Relaxed structures: I4/mmm In(001) on P-62m Pd2Ge(10-11)

4 cells of In(001) on 1 of Pd2Ge(10-11), with [010] along [1-210]; the film is strained by +2.0% and +0.8% in the plane and −2.8% along its normal. The learned potential PET-MAD placed the film on the substrate, for up to three pairs of terminations. DFT then relaxed up to 6 Å on each side of the interface, with the rest of the substrate held and the rest of the film rigid, and the same atoms of each slab alone.

The interface (12 Ge, 20 In and 24 Pd atoms), relaxed in r2SCAN+rVV10:
56
Lattice="6.6682 0 0 3.3341 6.7447 0 0 0 35.84" pbc="T T F"
Pd 7.976 5.008 6.962
Pd 2.493 2.502 7.338
Ge 6.758 2.837 7.402
Ge 3.39 0.297 7.6
Pd 0.7 0.397 7.926
Ge 3.337 4.599 8.321
Pd 5.724 4.904 8.511
Pd 4.829 2.263 8.827
Pd 8.425 6.298 9.35
Pd 7.967 3.492 9.659
Pd 2.522 0.915 9.983
Ge 6.71 1.184 10.3
Pd 4.056 5.421 10.781
Ge 6.639 5.434 10.781
Ge 3.339 2.858 11.237
Pd 5.768 3.181 11.442
Pd 4.632 0.621 11.964
Pd 8.453 4.501 12.25
Pd 1.31 1.657 12.569
Pd 5.797 5.827 13.119
Ge 3.343 6.183 13.225
Pd 4.054 3.614 13.745
Ge 6.681 3.582 13.732
Ge 3.346 1.119 14.177
Pd 5.776 1.398 14.481
Pd 8.107 5.499 14.896
Pd 1.769 2.676 15.238
Pd 4.547 6.609 15.586
Pd 5.822 4.079 16.027
Ge 3.367 4.382 16.211
Pd 4.093 1.895 16.727
Ge 6.676 1.849 16.855
Ge 6.666 6.228 16.871
Pd 9.083 6.387 17.49
Pd 8.124 3.747 17.857
Pd 1.835 0.85 18.368
In 3.637 2.66 19.3
In 7.268 5.77 19.627
In 3.85 5.635 19.654
In 6.624 2.526 19.768
In 2.242 0.937 21.612
In 5.545 0.682 21.886
In 2.886 4.114 22.102
In 6.235 4.387 22.181
In 4.476 2.561 24.353
In 7.81 2.561 24.353
In 4.476 5.933 24.353
In 7.81 5.933 24.353
In 2.809 0.866 26.648
In 6.144 0.866 26.648
In 2.809 4.239 26.648
In 6.144 4.239 26.648
In 4.477 2.557 28.965
In 7.811 2.557 28.965
In 4.477 5.929 28.965
In 7.811 5.929 28.965

The slab of P-62m Pd2Ge(10-11) alone (12 Ge and 24 Pd atoms), relaxed in r2SCAN+rVV10:
36
Lattice="6.6682 0 0 3.3341 6.7447 0 0 0 24" pbc="T T F"
Pd 7.976 5.008 6.506
Pd 2.493 2.502 6.881
Ge 6.758 2.837 6.945
Ge 3.39 0.297 7.144
Pd 0.7 0.397 7.469
Ge 3.337 4.599 7.864
Pd 5.724 4.904 8.055
Pd 4.829 2.263 8.371
Pd 8.425 6.298 8.894
Pd 7.967 3.492 9.202
Pd 2.522 0.915 9.526
Ge 6.71 1.184 9.843
Pd 4.056 5.421 10.325
Ge 6.639 5.434 10.325
Ge 3.339 2.858 10.781
Pd 5.768 3.181 10.985
Pd 4.632 0.621 11.507
Pd 8.453 4.501 11.793
Pd 1.31 1.657 12.113
Pd 5.774 5.804 12.609
Ge 3.329 6.157 12.829
Pd 4.036 3.563 13.291
Ge 6.654 3.556 13.271
Ge 3.357 1.065 13.793
Pd 5.808 1.368 14.099
Pd 7.962 5.517 14.395
Pd 1.727 2.657 14.773
Pd 4.71 6.642 15.051
Pd 5.753 4.127 15.542
Ge 3.338 4.387 15.727
Pd 4.033 1.94 16.237
Ge 6.503 2.029 16.564
Ge 6.692 6.157 16.687
Pd 9.119 6.48 16.688
Pd 8.02 3.94 17.174
Pd 1.813 1.111 17.519

The strained slab of I4/mmm In(001) alone (20 In atoms), relaxed in r2SCAN+rVV10:
20
Lattice="6.6682 0 0 3.3341 6.7447 0 0 0 22.4" pbc="T T F"
In 4.461 2.551 6.545
In 7.795 2.551 6.545
In 4.461 5.924 6.545
In 7.795 5.924 6.545
In 2.794 0.865 8.854
In 6.128 0.865 8.854
In 2.794 4.237 8.854
In 6.128 4.237 8.854
In 4.462 2.552 11.199
In 7.796 2.552 11.199
In 4.462 5.924 11.199
In 7.796 5.924 11.199
In 2.795 0.858 13.494
In 6.129 0.858 13.494
In 2.795 4.23 13.494
In 6.129 4.23 13.494
In 4.462 2.549 15.812
In 7.796 2.549 15.812
In 4.462 5.921 15.812
In 7.796 5.921 15.812

The interface (12 Ge, 20 In and 24 Pd atoms), relaxed in r2SCAN+rVV10:
56
Lattice="6.6682 0 0 3.3341 6.7447 0 0 0 35.84" pbc="T T F"
Pd 8.505 6.112 6.978
Pd 7.947 3.228 7.289
Pd 2.474 0.718 7.718
Ge 6.718 1.045 7.81
Ge 6.534 5.179 7.94
Pd 4.058 5.276 8.281
Ge 3.3 2.838 8.675
Pd 5.721 3.07 8.932
Pd 4.669 0.585 9.437
Pd 8.377 4.55 9.674
Pd 1.295 1.681 10.058
Pd 5.804 5.816 10.397
Ge 3.344 6.144 10.673
Pd 4.017 3.613 11.161
Ge 6.651 3.624 11.177
Ge 3.329 1.036 11.65
Pd 5.774 1.393 11.879
Pd 7.979 5.544 12.335
Pd 1.784 2.7 12.655
Pd 4.612 6.603 12.963
Pd 5.816 4.032 13.511
Ge 3.343 4.394 13.557
Ge 6.681 1.796 14.215
Pd 4.06 1.878 14.237
Ge 6.693 6.125 14.447
Pd 9.086 6.337 14.866
Pd 8.172 3.605 15.313
Pd 1.753 0.729 15.688
Pd 4.341 4.625 15.965
Pd 5.897 2.252 16.638
Ge 3.321 2.432 16.682
Ge 6.576 4.621 16.939
Pd 4.178 0.099 17.195
Ge 3.342 6.609 17.272
Pd 2.244 4.398 18.01
Pd 1.865 1.069 18.55
In 6.839 2.921 19.416
In 3.913 2.657 19.533
In 7.181 6.07 19.789
In 3.81 5.806 19.937
In 1.923 1.224 21.666
In 5.356 1.046 21.968
In 2.301 4.35 22.144
In 5.732 4.451 22.062
In 3.986 2.713 24.376
In 7.32 2.713 24.376
In 3.986 6.086 24.376
In 7.32 6.086 24.376
In 2.319 1.019 26.67
In 5.653 1.019 26.67
In 2.319 4.391 26.67
In 5.653 4.391 26.67
In 3.986 2.71 28.988
In 7.321 2.71 28.988
In 3.986 6.082 28.988
In 7.321 6.082 28.988

The slab of P-62m Pd2Ge(10-11) alone (12 Ge and 24 Pd atoms), relaxed in r2SCAN+rVV10:
36
Lattice="6.6682 0 0 3.3341 6.7447 0 0 0 24" pbc="T T F"
Pd 8.505 6.112 6.513
Pd 7.947 3.228 6.825
Pd 2.474 0.718 7.253
Ge 6.718 1.045 7.345
Ge 6.534 5.179 7.475
Pd 4.058 5.276 7.817
Ge 3.3 2.838 8.21
Pd 5.721 3.07 8.467
Pd 4.669 0.585 8.972
Pd 8.377 4.55 9.209
Pd 1.295 1.681 9.593
Pd 5.804 5.816 9.933
Ge 3.344 6.144 10.208
Pd 4.017 3.613 10.696
Ge 6.651 3.624 10.713
Ge 3.329 1.036 11.186
Pd 5.774 1.393 11.415
Pd 7.979 5.544 11.871
Pd 1.784 2.7 12.19
Pd 4.639 6.588 12.48
Pd 5.765 4.025 13.023
Ge 3.338 4.356 13.179
Pd 4.055 1.793 13.69
Ge 6.642 1.779 13.677
Ge 6.702 6.034 14.142
Pd 9.179 6.289 14.453
Pd 7.986 3.725 14.777
Pd 1.761 0.914 15.105
Pd 4.821 4.943 15.636
Pd 5.738 2.295 15.96
Ge 3.35 2.576 16.124
Pd 4.021 0.024 16.542
Ge 6.687 0.129 16.83
Ge 6.738 4.345 17.071
Pd 2.482 4.654 17.105
Pd 1.318 2.129 17.528

The interface (12 Ge, 20 In and 24 Pd atoms), relaxed in r2SCAN+rVV10:
56
Lattice="6.6682 0 0 3.3341 6.7447 0 0 0 35.84" pbc="T T F"
Pd 4.64 2.196 6.988
Pd 8.419 6.139 7.176
Pd 7.927 3.254 7.483
Pd 2.421 0.708 7.857
Ge 6.672 1.088 7.97
Ge 6.496 5.173 8.19
Pd 4.021 5.271 8.464
Ge 3.269 2.84 8.92
Pd 5.752 3.099 9.294
Pd 4.614 0.602 9.676
Pd 8.371 4.563 9.907
Pd 1.336 1.669 10.294
Pd 5.783 5.803 10.642
Ge 3.335 6.155 10.878
Pd 3.995 3.637 11.449
Ge 6.676 3.632 11.462
Ge 3.326 1.024 11.906
Pd 5.776 1.377 12.114
Pd 7.979 5.544 12.594
Pd 1.764 2.654 12.947
Pd 4.601 6.555 13.216
Pd 5.783 3.982 13.746
Ge 3.322 4.355 13.842
Ge 6.648 1.741 14.444
Pd 4.061 1.762 14.409
Ge 6.64 6.007 14.823
Pd 9.06 6.287 15.15
Pd 8.042 3.655 15.566
Pd 1.758 0.8 15.945
Pd 4.528 4.743 16.199
Ge 3.344 2.531 16.732
Pd 5.855 2.256 16.86
Ge 6.678 4.537 17.493
Ge 3.309 6.681 17.482
Pd 4.092 0.154 17.594
Pd 2.476 4.41 18.189
In 7.698 2.23 19.193
In 4.384 2.437 19.466
In 4.853 5.711 19.583
In 7.975 5.929 20.144
In 6.729 0.822 21.875
In 6.306 3.97 21.905
In 3.033 4.125 21.946
In 3.196 0.934 22.083
In 1.429 2.471 24.333
In 4.763 2.471 24.333
In 4.763 5.843 24.333
In 8.098 5.843 24.333
In 3.097 0.777 26.627
In 6.431 0.777 26.627
In 3.097 4.149 26.627
In 6.431 4.149 26.627
In 1.43 2.467 28.945
In 4.764 2.467 28.945
In 4.764 5.84 28.945
In 8.098 5.84 28.945

The slab of P-62m Pd2Ge(10-11) alone (12 Ge and 24 Pd atoms), relaxed in r2SCAN+rVV10:
36
Lattice="6.6682 0 0 3.3341 6.7447 0 0 0 24" pbc="T T F"
Pd 4.64 2.196 6.566
Pd 8.419 6.139 6.754
Pd 7.927 3.254 7.061
Pd 2.421 0.708 7.435
Ge 6.672 1.088 7.548
Ge 6.496 5.173 7.769
Pd 4.021 5.271 8.043
Ge 3.269 2.84 8.498
Pd 5.752 3.099 8.872
Pd 4.614 0.602 9.255
Pd 8.371 4.563 9.485
Pd 1.336 1.669 9.872
Pd 5.783 5.803 10.22
Ge 3.335 6.155 10.457
Pd 3.995 3.637 11.027
Ge 6.676 3.632 11.04
Ge 3.326 1.024 11.484
Pd 5.776 1.377 11.693
Pd 7.979 5.544 12.172
Pd 1.775 2.666 12.507
Pd 4.658 6.579 12.794
Pd 5.789 4.001 13.365
Ge 3.345 4.349 13.433
Pd 4.046 1.757 13.992
Ge 6.67 1.755 13.99
Ge 6.657 6.032 14.48
Pd 9.135 6.293 14.669
Pd 8.063 3.674 15.101
Pd 1.732 0.892 15.551
Pd 4.601 4.865 15.856
Pd 5.85 2.327 16.291
Ge 3.395 2.579 16.386
Pd 4.106 0.125 16.841
Ge 6.611 0.045 17.079
Ge 6.649 4.541 17.138
Pd 2.373 4.566 17.458
